Relaxed structures: Pnma Ru4Si3(010) on I41/a SrZnF4(001)

1 cell of Ru4Si3(010) on 3 of SrZnF4(001), with [100] along [100]; the film is strained by +4.9% and −4.9% in the plane and +0.5% along its normal. The learned potential PET-MAD placed the film on the substrate, for up to three pairs of terminations. DFT then relaxed up to 6 Å on each side of the interface, with the rest of the substrate held and the rest of the film rigid, and the same atoms of each slab alone.

The interface (84 F, 48 Ru, 36 Si, 21 Sr and 21 Zn atoms), relaxed in r2SCAN+rVV10:
210
Lattice="5.4266 0 0 0 16.2799 0 0 0 44.8" pbc="T T F"
F 4.369 1.279 6.65
F 4.369 6.706 6.65
F 4.369 12.133 6.65
F 1.059 4.148 6.651
F 1.059 9.575 6.651
F 1.059 15.001 6.651
Zn 5.425 0 7.548
Zn 5.425 5.426 7.548
Zn 5.425 10.853 7.548
Sr 2.713 2.712 7.604
Sr 2.713 8.139 7.604
Sr 2.713 13.566 7.604
F 1.378 0.928 8.548
F 1.378 6.354 8.548
F 1.378 11.781 8.548
F 4.059 4.487 8.556
F 4.059 9.914 8.556
F 4.059 15.341 8.556
F 4.037 1.826 9.517
F 1.401 3.589 9.522
F 4.037 7.252 9.517
F 1.401 9.016 9.522
F 4.037 12.679 9.517
F 1.401 14.443 9.522
Zn 0 2.714 10.492
Sr 2.713 5.425 10.478
Zn 0 8.14 10.492
Sr 2.713 10.851 10.478
Zn 0 13.567 10.492
Sr 2.713 16.278 10.478
F 0.899 1.335 11.479
F 4.529 4.092 11.48
F 0.899 6.761 11.479
F 4.529 9.519 11.48
F 0.899 12.188 11.479
F 4.529 14.945 11.48
F 3.623 1.348 12.38
F 1.803 4.079 12.38
F 3.623 6.774 12.38
F 1.803 9.505 12.38
F 3.623 12.201 12.38
F 1.803 14.932 12.38
Sr 0 0 13.382
Zn 2.713 2.713 13.382
Sr 0 5.427 13.382
Zn 2.713 8.14 13.382
Sr 0 10.853 13.382
Zn 2.713 13.567 13.382
F 1.348 1.804 14.385
F 4.079 3.623 14.385
F 1.348 7.23 14.385
F 4.079 9.05 14.385
F 1.348 12.657 14.385
F 4.079 14.476 14.385
F 4.079 0.91 15.267
F 1.348 4.517 15.267
F 4.079 6.337 15.267
F 1.348 9.943 15.267
F 4.079 11.763 15.267
F 1.348 15.37 15.267
Zn 2.713 0 16.27
Sr 0 2.713 16.27
Zn 2.713 5.427 16.27
Sr 0 8.14 16.27
Zn 2.713 10.853 16.27
Sr 0 13.567 16.27
F 1.803 1.366 17.272
F 3.623 4.061 17.272
F 1.803 6.792 17.272
F 3.623 9.488 17.272
F 1.803 12.219 17.272
F 3.623 14.914 17.272
F 4.517 1.366 18.155
F 0.91 4.061 18.155
F 4.517 6.792 18.155
F 0.91 9.488 18.155
F 4.517 12.219 18.155
F 0.91 14.914 18.155
Zn 0 0 19.157
Sr 2.713 2.713 19.157
Zn 0 5.427 19.157
Sr 2.713 8.14 19.157
Zn 0 10.853 19.157
Sr 2.713 13.567 19.157
F 1.366 0.91 20.16
F 4.061 4.517 20.16
F 1.366 6.337 20.16
F 4.061 9.943 20.16
F 1.366 11.763 20.16
F 4.061 15.37 20.16
F 4.072 1.796 21.003
F 1.284 14.508 20.958
F 1.373 3.631 21.068
F 3.994 7.291 21.102
F 1.435 9.022 21.062
F 4.06 12.664 21.108
Sr 2.692 0.006 21.976
Zn 5.404 2.73 22.023
Zn 0.02 8.161 22.009
Sr 2.682 5.471 22.081
Sr 2.791 10.782 22.111
Zn 0.048 13.557 22.071
F 0.681 6.615 22.911
F 0.865 1.312 22.964
F 4.425 4.039 23.033
F 4.784 9.659 22.971
F 1.06 12.235 23.044
F 4.284 14.722 23.12
F 1.524 14.875 23.63
F 3.647 1.297 23.835
F 1.739 4.08 23.959
F 3.763 12.146 24.047
F 2.031 9.5 24.116
F 3.347 6.644 24.233
Zn 2.769 13.686 24.549
Zn 2.768 2.715 24.811
Sr 5.357 5.44 24.894
Sr 5.4 16.257 24.86
Sr 0.22 10.852 24.964
Zn 2.642 8.049 25.439
F 1.44 1.633 25.687
F 4.31 3.404 25.711
F 0.806 7.566 25.685
F 1.431 12.933 25.729
F 3.448 15.128 25.671
F 4.169 9.153 25.835
Ru 3.879 15.197 27.911
Ru 1.115 1.339 27.96
Ru 4.684 3.58 28.019
Si 1.804 3.707 28.027
Ru 0.957 8.029 28.049
Ru 3.743 8.59 27.998
Si 2.526 10.566 27.982
Si 4.493 12.84 28.003
Ru 1.995 12.955 28.006
Ru 2.808 5.865 28.08
Si 5.26 5.967 28.072
Si 0.911 15.198 28.147
Si 3.637 1.327 28.155
Ru 0.12 10.718 28.192
Si 0.281 2.482 29.92
Si 3.022 14.073 29.902
Ru 2.761 2.564 30.033
Si 3.778 4.727 29.979
Si 2.099 7.094 29.999
Ru 4.551 7.052 30.034
Ru 1.911 9.491 30.025
Si 1.139 11.839 30.016
Ru 0.052 13.982 30.022
Ru 4.7 0.384 30.069
Ru 0.91 4.813 30.069
Si 4.854 9.426 30.06
Ru 3.625 11.747 30.087
Ru 1.992 16.159 30.058
Si 3.465 1.222 32.049
Ru 1.018 1.462 32.015
Ru 4.583 3.577 32.049
Ru 2.827 5.876 32.01
Si 5.306 5.874 32.049
Ru 0.945 7.965 32.05
Ru 0.129 10.659 32.012
Ru 3.73 15.069 32.015
Si 0.756 15.309 32.04
Si 1.891 3.694 32.063
Ru 3.656 8.572 32.084
Si 2.609 10.672 32.055
Si 4.619 12.843 32.057
Ru 1.856 12.971 32.067
Ru 4.659 0.41 34.047
Si 0.239 2.534 34.038
Ru 2.75 2.509 34.049
Si 2.118 7.171 34.039
Si 4.83 9.377 34.042
Ru 0.038 14.039 34.048
Si 2.956 14.013 34.038
Ru 1.946 16.138 34.049
Si 3.721 4.712 34.053
Ru 1 4.818 34.059
Ru 4.569 6.949 34.053
Ru 1.856 9.6 34.053
Ru 3.719 11.726 34.056
Si 1 11.833 34.052
Si 3.473 1.259 36.03
Ru 4.589 3.591 36.019
Ru 0.91 8.007 36.005
Ru 3.623 8.537 36.007
Ru 1.882 12.956 36.012
Si 0.761 15.284 36.032
Ru 0.985 1.448 36.052
Si 1.898 3.683 36.098
Ru 2.853 5.9 36.064
Si 5.306 5.906 36.141
Ru 0.141 10.649 36.067
Si 2.588 10.635 36.143
Si 4.606 12.862 36.097
Ru 3.701 15.101 36.053
Ru 4.688 0.386 37.922
Ru 1.971 16.158 37.922
Ru 2.828 2.499 37.991
Ru 0.938 4.814 37.987
Si 1.995 7.047 38.001
Si 4.698 9.499 37.998
Ru 3.642 11.729 37.987
Ru 0.112 14.036 37.989
Si 3.751 4.756 38.111
Ru 4.551 7.092 38.104
Ru 1.825 9.449 38.108
Si 1.063 11.8 38.108
Si 0.374 2.436 38.189
Si 3.082 14.107 38.188

The strained slab of Pnma Ru4Si3(010) alone (48 Ru and 36 Si atoms), relaxed in r2SCAN+rVV10:
84
Lattice="5.4266 0 0 0 16.2799 0 0 0 24" pbc="T T F"
Si 1.872 3.672 6.937
Si 5.237 5.994 6.863
Si 2.523 10.586 6.86
Si 4.588 12.91 6.938
Ru 1.086 1.355 6.973
Ru 4.668 3.612 7.048
Ru 2.791 5.921 7.048
Ru 0.077 10.658 7.046
Ru 1.953 12.969 7.05
Ru 3.8 15.225 6.974
Si 3.632 1.368 7.05
Ru 0.905 8.05 7.119
Ru 3.618 8.53 7.119
Si 0.919 15.213 7.051
Si 0.288 2.535 8.919
Si 3.699 4.739 8.949
Si 0.982 11.841 8.949
Si 3 14.046 8.92
Ru 4.701 0.41 9.036
Ru 2.77 2.535 8.994
Ru 1.019 4.835 9.043
Ru 4.618 6.97 9.001
Si 2.172 7.167 9.005
Si 4.886 9.414 9.004
Ru 1.906 9.612 8.999
Ru 3.735 11.747 9.043
Ru 0.058 14.048 8.996
Ru 1.988 16.173 9.036
Si 3.485 1.243 11.009
Ru 1.042 1.484 10.986
Ru 4.606 3.599 10.986
Si 1.921 3.717 11.005
Ru 2.862 5.905 11.009
Si 5.365 5.881 11.013
Ru 0.971 7.997 10.99
Ru 3.685 8.585 10.991
Ru 0.15 10.674 11.007
Si 2.652 10.701 11.012
Si 4.635 12.864 11.005
Ru 1.894 12.981 10.987
Ru 3.755 15.098 10.986
Si 0.773 15.339 11.01
Ru 4.689 0.428 13.005
Ru 2.78 2.527 13.006
Si 0.269 2.551 12.996
Si 3.751 4.729 13.011
Ru 1.03 4.836 13.017
Ru 4.599 6.967 13.011
Si 2.147 7.188 12.997
Si 4.86 9.394 12.999
Ru 1.886 9.617 13.011
Ru 3.749 11.743 13.014
Si 1.03 11.851 13.009
Si 2.986 14.031 12.995
Ru 0.068 14.057 13.006
Ru 1.976 16.156 13.006
Si 3.503 1.276 14.987
Ru 1.015 1.466 15.01
Ru 4.619 3.609 14.977
Ru 2.883 5.917 15.022
Ru 0.94 8.024 14.963
Ru 3.652 8.555 14.965
Ru 0.171 10.666 15.024
Ru 1.912 12.974 14.969
Ru 3.731 15.119 15.011
Si 0.791 15.302 14.989
Si 1.928 3.7 15.055
Si 5.335 5.924 15.098
Si 2.618 10.653 15.1
Si 4.636 12.879 15.055
Ru 4.718 0.404 16.879
Ru 2.858 2.517 16.949
Ru 0.968 4.832 16.945
Ru 3.672 11.747 16.944
Ru 0.142 14.054 16.947
Ru 2.001 16.176 16.88
Si 2.025 7.064 16.958
Si 4.728 9.516 16.956
Si 0.404 2.454 17.146
Si 3.781 4.774 17.068
Ru 4.581 7.11 17.062
Ru 1.855 9.466 17.066
Si 1.093 11.817 17.066
Si 3.112 14.125 17.146
